Relaxed structures: Li4CuNBr2

Films of Li4CuNBr2 with (100) faces were cut to different thicknesses. Each has the bulk's composition, and bare surfaces. Indices refer to the conventional cell of the ordered crystal (Immm). The in-plane lattice was held at the bulk's, and all atoms relaxed.

Li4CuNBr2 (Immm), relaxed in r2SCAN:
{"group": "Immm", "cell": {"a": 3.675, "b": 6.278, "c": 11.932}, "sites": [["Br", "4j", 0, 0.5, 0.1796], ["Cu", "2a", 0, 0, 0], ["Li", "8l", 0, 0.2855, 0.3782], ["N", "2b", 0, 0.5, 0.5]]}

Li4CuNBr2 (Immm), relaxed in PBEsol:
{"group": "Immm", "cell": {"a": 3.646, "b": 6.234, "c": 11.866}, "sites": [["Br", "4j", 0, 0.5, 0.1803], ["Cu", "2a", 0, 0, 0], ["Li", "8l", 0, 0.2846, 0.3777], ["N", "2b", 0, 0.5, 0.5]]}

Li4CuNBr2 (Immm), relaxed in r2SCAN+D4:
{"group": "Immm", "cell": {"a": 3.67, "b": 6.244, "c": 11.847}, "sites": [["Br", "4j", 0, 0.5, 0.179], ["Cu", "2a", 0, 0, 0], ["Li", "8l", 0, 0.2851, 0.3779], ["N", "2b", 0, 0.5, 0.5]]}

The (100) surface of Li4CuNBr2 (Immm), 3.6 Å film, relaxed in r2SCAN:
16
Lattice="11.9318 0 0 0 6.2778 0 0 0 14.8232" pbc="T T F"
Cu 5.966 3.139 5.168
Br 3.219 0 6.266
Br 8.713 0 6.266
N 5.966 3.139 6.908
Li 4.525 1.894 7.136
Li 7.407 1.894 7.136
Li 4.525 4.384 7.136
Li 7.407 4.384 7.136
Li 1.441 1.245 7.687
Li 10.491 1.245 7.687
Li 1.441 5.033 7.687
Li 10.491 5.033 7.687
N 0 0 7.915
Br 2.747 3.139 8.557
Br 9.184 3.139 8.557
Cu 0 0 9.655

The (100) surface of Li4CuNBr2 (Immm), 3.6 Å film, relaxed in PBEsol:
16
Lattice="11.8664 0 0 0 6.2338 0 0 0 14.8232" pbc="T T F"
Cu 5.933 3.117 5.194
Br 3.193 0 6.255
Br 8.674 0 6.255
N 5.933 3.117 6.933
Li 4.495 1.871 7.148
Li 7.372 1.871 7.148
Li 4.495 4.362 7.148
Li 7.372 4.362 7.148
Li 1.438 1.245 7.675
Li 10.428 1.245 7.675
Li 1.438 4.988 7.675
Li 10.428 4.988 7.675
N 0 0 7.89
Br 2.74 3.117 8.568
Br 9.126 3.117 8.568
Cu 0 0 9.63

The (100) surface of Li4CuNBr2 (Immm), 3.6 Å film, relaxed in r2SCAN+D4:
16
Lattice="11.8484 0 0 0 6.2432 0 0 0 14.8232" pbc="T T F"
Cu 5.924 3.122 5.157
Br 3.183 0 6.243
Br 8.665 0 6.243
N 5.924 3.122 6.897
Li 4.49 1.878 7.132
Li 7.359 1.878 7.132
Li 4.49 4.365 7.132
Li 7.359 4.365 7.132
Li 1.434 1.243 7.691
Li 10.414 1.243 7.691
Li 1.434 5 7.691
Li 10.414 5 7.691
N 0 0 7.927
Br 2.741 3.122 8.58
Br 9.108 3.122 8.58
Cu 0 0 9.666

The (100) surface of Li4CuNBr2 (Immm), 5.5 Å film, relaxed in r2SCAN:
24
Lattice="11.9318 0 0 0 6.2778 0 0 0 16.6465" pbc="T T F"
Br 3.793 0 6.388
Br 8.139 0 6.388
N 0 0 6.51
Cu 5.966 3.139 6.547
Li 1.47 1.219 6.563
Li 10.462 1.219 6.563
Li 1.47 5.059 6.563
Li 10.462 5.059 6.563
Cu 0 0 8.323
Li 4.453 1.693 8.323
Li 7.479 1.693 8.323
Br 2.152 3.139 8.323
N 5.966 3.139 8.323
Br 9.78 3.139 8.323
Li 4.453 4.585 8.323
Li 7.479 4.585 8.323
N 0 0 10.136
Li 1.47 1.219 10.084
Li 10.462 1.219 10.084
Cu 5.966 3.139 10.1
Li 1.47 5.059 10.084
Li 10.462 5.059 10.084
Br 3.793 0 10.258
Br 8.139 0 10.258

The (100) surface of Li4CuNBr2 (Immm), 5.5 Å film, relaxed in PBEsol:
24
Lattice="11.8664 0 0 0 6.2338 0 0 0 16.6465" pbc="T T F"
Br 3.765 0 6.402
Br 8.101 0 6.402
N 0 0 6.52
Li 1.475 1.219 6.578
Li 10.392 1.219 6.578
Cu 5.933 3.117 6.554
Li 1.475 5.015 6.578
Li 10.392 5.015 6.578
Cu 0 0 8.323
Li 4.431 1.676 8.323
Li 7.436 1.676 8.323
Br 2.13 3.117 8.323
N 5.933 3.117 8.323
Br 9.737 3.117 8.323
Li 4.431 4.558 8.323
Li 7.436 4.558 8.323
N 0 0 10.127
Li 1.475 1.219 10.069
Li 10.392 1.219 10.069
Cu 5.933 3.117 10.093
Li 1.475 5.015 10.069
Li 10.392 5.015 10.069
Br 3.765 0 10.244
Br 8.101 0 10.244

The (100) surface of Li4CuNBr2 (Immm), 5.5 Å film, relaxed in r2SCAN+D4:
24
Lattice="11.8484 0 0 0 6.2432 0 0 0 16.6465" pbc="T T F"
Br 3.786 0 6.386
Br 8.063 0 6.386
N 0 0 6.509
Cu 5.924 3.122 6.546
Li 1.466 1.218 6.559
Li 10.382 1.218 6.559
Li 1.466 5.026 6.559
Li 10.382 5.026 6.559
Cu 0 0 8.323
Li 4.423 1.681 8.323
Li 7.426 1.681 8.323
Br 2.133 3.122 8.323
N 5.924 3.122 8.323
Br 9.716 3.122 8.323
Li 4.423 4.562 8.323
Li 7.426 4.562 8.323
N 0 0 10.137
Li 1.466 1.218 10.088
Li 10.382 1.218 10.088
Cu 5.924 3.122 10.101
Li 1.466 5.026 10.088
Li 10.382 5.026 10.088
Br 3.786 0 10.261
Br 8.063 0 10.261

The (100) surface of Li4CuNBr2 (Immm), 7.3 Å film, relaxed in r2SCAN:
32
Lattice="11.9318 0 0 0 6.2778 0 0 0 18.4697" pbc="T T F"
Cu 5.966 3.139 6.196
Br 3.704 0 6.309
Br 8.228 0 6.309
Li 1.443 1.223 6.782
Li 10.489 1.223 6.782
Li 1.443 5.055 6.782
Li 10.489 5.055 6.782
N 0 0 6.87
N 5.966 3.139 7.947
Li 4.485 1.766 8.04
Li 7.447 1.766 8.04
Li 4.485 4.511 8.04
Li 7.447 4.511 8.04
Br 2.178 3.139 8.279
Br 9.754 3.139 8.279
Cu 0 0 8.671
Cu 5.966 3.139 9.799
Br 3.788 0 10.191
Br 8.144 0 10.191
Li 1.481 1.372 10.43
Li 10.451 1.372 10.43
Li 1.481 4.905 10.43
Li 10.451 4.905 10.43
N 0 0 10.523
N 5.966 3.139 11.599
Li 4.523 1.916 11.688
Li 7.408 1.916 11.688
Li 4.523 4.362 11.688
Li 7.408 4.362 11.688
Br 2.262 3.139 12.16
Br 9.67 3.139 12.16
Cu 0 0 12.274

The (100) surface of Li4CuNBr2 (Immm), 7.3 Å film, relaxed in PBEsol:
32
Lattice="11.8664 0 0 0 6.2338 0 0 0 18.4697" pbc="T T F"
Cu 5.933 3.117 6.229
Br 3.687 0 6.329
Br 8.179 0 6.329
Li 1.444 1.222 6.794
Li 10.422 1.222 6.794
Li 1.444 5.012 6.794
Li 10.422 5.012 6.794
N 0 0 6.863
N 5.933 3.117 7.972
Li 4.456 1.744 8.063
Li 7.41 1.744 8.063
Li 4.456 4.49 8.063
Li 7.41 4.49 8.063
Br 2.167 3.117 8.306
Br 9.7 3.117 8.306
Cu 0 0 8.659
Cu 5.933 3.117 9.811
Br 3.766 0 10.164
Br 8.1 0 10.164
Li 1.477 1.373 10.407
Li 10.39 1.373 10.407
Li 1.477 4.861 10.407
Li 10.39 4.861 10.407
N 0 0 10.497
N 5.933 3.117 11.607
Li 4.489 1.895 11.676
Li 7.377 1.895 11.676
Li 4.489 4.339 11.676
Li 7.377 4.339 11.676
Br 2.246 3.117 12.141
Br 9.62 3.117 12.141
Cu 0 0 12.241

The (100) surface of Li4CuNBr2 (Immm), 7.3 Å film, relaxed in r2SCAN+D4:
32
Lattice="11.8484 0 0 0 6.2432 0 0 0 18.4697" pbc="T T F"
Cu 5.924 3.122 6.214
Br 3.698 0 6.309
Br 8.151 0 6.309
Li 1.44 1.221 6.767
Li 10.409 1.221 6.767
Li 1.44 5.022 6.767
Li 10.409 5.022 6.767
N 0 0 6.852
N 5.924 3.122 7.966
Li 4.451 1.751 8.058
Li 7.397 1.751 8.058
Li 4.451 4.492 8.058
Li 7.397 4.492 8.058
Br 2.151 3.122 8.291
Br 9.697 3.122 8.291
Cu 0 0 8.653
Cu 5.924 3.122 9.816
Br 3.773 0 10.179
Br 8.075 0 10.179
Li 1.473 1.371 10.411
Li 10.376 1.371 10.411
Li 1.473 4.872 10.411
Li 10.376 4.872 10.411
N 0 0 10.504
N 5.924 3.122 11.618
Li 4.485 1.901 11.703
Li 7.364 1.901 11.703
Li 4.485 4.342 11.703
Li 7.364 4.342 11.703
Br 2.227 3.122 12.161
Br 9.622 3.122 12.161
Cu 0 0 12.255

The (100) surface of Li4CuNBr2 (Immm), 9.1 Å film, relaxed in r2SCAN:
40
Lattice="11.9318 0 0 0 6.2778 0 0 0 20.293" pbc="T T F"
Br 3.797 0 6.344
Br 8.135 0 6.344
N 0 0 6.524
Li 1.46 1.22 6.541
Li 10.471 1.22 6.541
Cu 5.966 3.139 6.537
Li 1.46 5.057 6.541
Li 10.471 5.057 6.541
Li 4.475 1.737 8.226
Li 7.457 1.737 8.226
Br 2.166 3.139 8.193
Br 9.766 3.139 8.193
Li 4.475 4.541 8.226
Li 7.457 4.541 8.226
Cu 0 0 8.331
N 5.966 3.139 8.309
N 0 0 10.146
Br 3.856 0 10.146
Br 8.076 0 10.146
Li 1.45 1.335 10.146
Li 10.482 1.335 10.146
Cu 5.966 3.139 10.146
Li 1.45 4.943 10.146
Li 10.482 4.943 10.146
Cu 0 0 11.962
N 5.966 3.139 11.984
Li 4.475 1.737 12.067
Li 7.457 1.737 12.067
Br 2.166 3.139 12.1
Br 9.766 3.139 12.1
Li 4.475 4.541 12.067
Li 7.457 4.541 12.067
N 0 0 13.769
Li 1.46 1.22 13.752
Li 10.471 1.22 13.752
Cu 5.966 3.139 13.756
Li 1.46 5.057 13.752
Li 10.471 5.057 13.752
Br 3.797 0 13.949
Br 8.135 0 13.949

The (100) surface of Li4CuNBr2 (Immm), 9.1 Å film, relaxed in PBEsol:
40
Lattice="11.8664 0 0 0 6.2338 0 0 0 20.293" pbc="T T F"
Br 3.768 0 6.375
Br 8.098 0 6.375
N 0 0 6.547
Li 1.465 1.22 6.568
Li 10.401 1.22 6.568
Cu 5.933 3.117 6.554
Li 1.465 5.014 6.568
Li 10.401 5.014 6.568
Li 4.451 1.719 8.238
Li 7.416 1.719 8.238
Br 2.145 3.117 8.215
Br 9.721 3.117 8.215
Li 4.451 4.514 8.238
Li 7.416 4.514 8.238
Cu 0 0 8.344
N 5.933 3.117 8.322
N 0 0 10.146
Br 3.815 0 10.146
Br 8.052 0 10.146
Li 1.455 1.335 10.146
Li 10.411 1.335 10.146
Cu 5.933 3.117 10.146
Li 1.455 4.899 10.146
Li 10.411 4.899 10.146
Cu 0 0 11.949
N 5.933 3.117 11.971
Li 4.451 1.719 12.055
Li 7.416 1.719 12.055
Br 2.145 3.117 12.078
Br 9.721 3.117 12.078
Li 4.451 4.514 12.055
Li 7.416 4.514 12.055
N 0 0 13.746
Li 1.465 1.22 13.725
Li 10.401 1.22 13.725
Cu 5.933 3.117 13.739
Li 1.465 5.014 13.725
Li 10.401 5.014 13.725
Br 3.768 0 13.918
Br 8.098 0 13.918

The (100) surface of Li4CuNBr2 (Immm), 9.1 Å film, relaxed in r2SCAN+D4:
40
Lattice="11.8484 0 0 0 6.2432 0 0 0 20.293" pbc="T T F"
Br 3.788 0 6.346
Br 8.06 0 6.346
N 0 0 6.524
Li 1.457 1.219 6.539
Li 10.392 1.219 6.539
Cu 5.924 3.122 6.538
Li 1.457 5.024 6.539
Li 10.392 5.024 6.539
Li 4.443 1.724 8.231
Li 7.405 1.724 8.231
Br 2.149 3.122 8.202
Br 9.7 3.122 8.202
Li 4.443 4.519 8.231
Li 7.405 4.519 8.231
Cu 0 0 8.331
N 5.924 3.122 8.31
N 0 0 10.146
Br 3.837 0 10.146
Br 8.011 0 10.146
Li 1.444 1.332 10.146
Li 10.404 1.332 10.146
Cu 5.924 3.122 10.146
Li 1.444 4.912 10.146
Li 10.404 4.912 10.146
Cu 0 0 11.962
N 5.924 3.122 11.983
Li 4.443 1.724 12.062
Li 7.405 1.724 12.062
Br 2.149 3.122 12.091
Br 9.7 3.122 12.091
Li 4.443 4.519 12.062
Li 7.405 4.519 12.062
N 0 0 13.769
Li 1.457 1.219 13.753
Li 10.392 1.219 13.753
Cu 5.924 3.122 13.755
Li 1.457 5.024 13.753
Li 10.392 5.024 13.753
Br 3.788 0 13.947
Br 8.06 0 13.947
